Relaxed structures: P42/mnm CrO2(101) on Fddd TiGe2(010)

2 cells of CrO2(101) on 2 of TiGe2(010), with [10-1] along [101]; the film is strained by −1.2% and −4.7% in the plane and +3.2% along its normal. The learned potential PET-MAD placed the film on the substrate, for up to three pairs of terminations. DFT then relaxed up to 6 Å on each side of the interface, with the rest of the substrate held and the rest of the film rigid, and the same atoms of each slab alone.

The interface (20 Cr, 24 Ge, 40 O and 12 Ti atoms), relaxed in r2SCAN+rVV10:
96
Lattice="-2.5078 4.3698 0 -7.5235 -4.3698 0 0 0 38.4" pbc="T T F"
Ge -8.766 -2.179 6.885
Ge -6.258 2.191 6.885
Ti -10.025 0.001 7.6
Ti -5.01 0.001 7.6
Ge -6.26 -2.186 8.096
Ge -3.752 2.184 8.096
Ge -7.52 -0.005 8.707
Ge -2.504 -0.005 8.707
Ti -6.27 2.184 9.654
Ti -1.254 2.184 9.654
Ge -10.029 0 10.327
Ge -5.013 0 10.327
Ge -6.272 -2.184 10.968
Ge -3.764 2.185 10.968
Ti -7.524 0.002 11.692
Ti -2.508 0.002 11.692
Ge -3.762 -2.185 12.426
Ge -1.254 2.185 12.426
Ge -5.016 0 13.155
Ge 0 0 13.155
Ti -3.749 2.168 13.842
Ti -6.262 -2.188 13.88
Ge -7.536 -0.017 14.634
Ge -2.494 -0.029 14.599
Ge -6.293 2.156 15.255
Ge -1.271 2.16 15.258
Ti -4.994 -0.015 16.018
Ti -2.501 4.347 16.063
Ge -3.819 2.175 16.658
Ge -6.313 -2.16 16.759
Ge -2.548 0.057 17.448
Ge -7.656 0.06 17.477
Ti -8.657 -2.223 18.156
Ti -6.28 2.176 18.167
Ge -5.352 -0.212 18.721
Ge -3.115 3.637 18.829
O -8.376 -1.849 19.928
O -6.094 2.232 19.988
O -7.344 -4.126 20.173
O -4.296 0.385 20.154
Cr -4.992 -1.257 21.046
Cr -4.446 2.064 21.012
Cr -8.227 -0.188 21.057
Cr -1.301 1.01 21.112
O -5.679 -2.813 21.699
O -1.987 -0.549 21.702
O -6.513 -0.377 21.677
O -2.77 1.931 21.738
O -8.129 -2.869 22.698
O -4.379 -0.708 22.713
O -8.954 -0.453 22.715
O -5.227 1.734 22.662
Cr -6.442 -3.101 23.472
Cr -2.709 -0.921 23.466
Cr -5.852 0.163 23.452
Cr -2.101 2.355 23.494
O -6.496 -1.383 24.209
O -2.731 0.795 24.212
O -7.301 1.059 24.214
O -3.553 3.238 24.218
O -7.222 -3.465 25.171
O -8.912 -1.534 25.178
O -3.465 -1.281 25.176
O -5.147 0.655 25.158
Cr -7.245 -1.743 25.933
Cr -3.483 0.442 25.933
Cr -6.618 1.534 25.933
Cr -2.856 3.719 25.933
O -5.579 -2.002 26.692
O -7.229 -0.047 26.692
O -1.817 0.183 26.692
O -3.467 2.138 26.692
O -8.025 -2.11 27.683
O -9.675 -0.155 27.683
O -4.263 0.075 27.683
O -5.913 2.03 27.683
Cr -4.873 -1.506 28.442
Cr -8.008 -0.414 28.442
Cr -1.112 0.679 28.442
Cr -4.247 1.771 28.442
O -5.484 -3.087 29.201
O -1.722 -0.902 29.201
O -6.342 -0.672 29.201
O -2.58 1.513 29.201
O -7.93 -3.195 30.192
O -4.168 -1.01 30.192
O -8.788 -0.78 30.192
O -5.026 1.405 30.192
Cr -6.264 -3.454 30.952
Cr -2.502 -1.269 30.952
Cr -5.637 -0.176 30.952
Cr -1.875 2.009 30.952
O -6.247 -1.757 31.711
O -2.485 0.427 31.711
O -7.105 0.657 31.711
O -3.343 2.842 31.711

The strained slab of P42/mnm CrO2(101) alone (20 Cr and 40 O atoms), relaxed in r2SCAN+rVV10:
60
Lattice="-2.5078 4.3698 0 -7.5235 -4.3698 0 0 0 25.6" pbc="T T F"
O -7.523 -1.746 7.161
O -9.188 0.202 7.152
O -3.762 0.439 7.161
O -5.427 2.387 7.152
Cr -8.009 -3.268 7.937
Cr -4.248 -1.083 7.937
Cr -7.639 -0.143 7.94
Cr -3.877 2.042 7.94
O -5.045 -2.672 8.573
O -1.283 -0.487 8.573
O -5.871 -0.235 8.574
O -2.109 1.95 8.574
O -7.471 -2.847 9.607
O -3.71 -0.662 9.607
O -8.269 -0.394 9.608
O -4.507 1.791 9.608
Cr -5.766 -3.02 10.33
Cr -2.004 -0.835 10.33
Cr -5.206 0.217 10.331
Cr -1.444 2.402 10.331
O -5.835 -1.317 11.083
O -2.074 0.868 11.083
O -6.636 1.132 11.086
O -2.874 3.317 11.086
O -6.548 -3.4 12.047
O -8.248 -1.477 12.045
O -2.786 -1.216 12.047
O -4.486 0.708 12.045
Cr -6.579 -1.675 12.8
Cr -2.817 0.51 12.8
Cr -5.952 1.602 12.8
Cr -2.19 3.787 12.8
O -4.913 -1.934 13.559
O -6.563 0.021 13.559
O -1.151 0.251 13.559
O -2.801 2.206 13.559
O -7.359 -2.042 14.55
O -9.009 -0.087 14.55
O -3.597 0.143 14.55
O -5.247 2.098 14.55
Cr -4.207 -1.438 15.309
Cr -7.342 -0.345 15.309
Cr -0.446 0.747 15.309
Cr -3.58 1.839 15.309
O -5.676 -0.604 16.069
O -7.326 1.351 16.069
O -1.914 1.581 16.069
O -3.564 3.536 16.069
O -7.264 -3.127 17.06
O -3.502 -0.942 17.06
O -8.122 -0.712 17.06
O -4.36 1.473 17.06
Cr -4.971 -0.108 17.819
Cr -8.105 0.984 17.819
Cr -1.209 2.077 17.819
Cr -4.344 3.169 17.819
O -5.581 -1.689 18.578
O -1.819 0.496 18.578
O -6.439 0.725 18.578
O -2.677 2.91 18.578
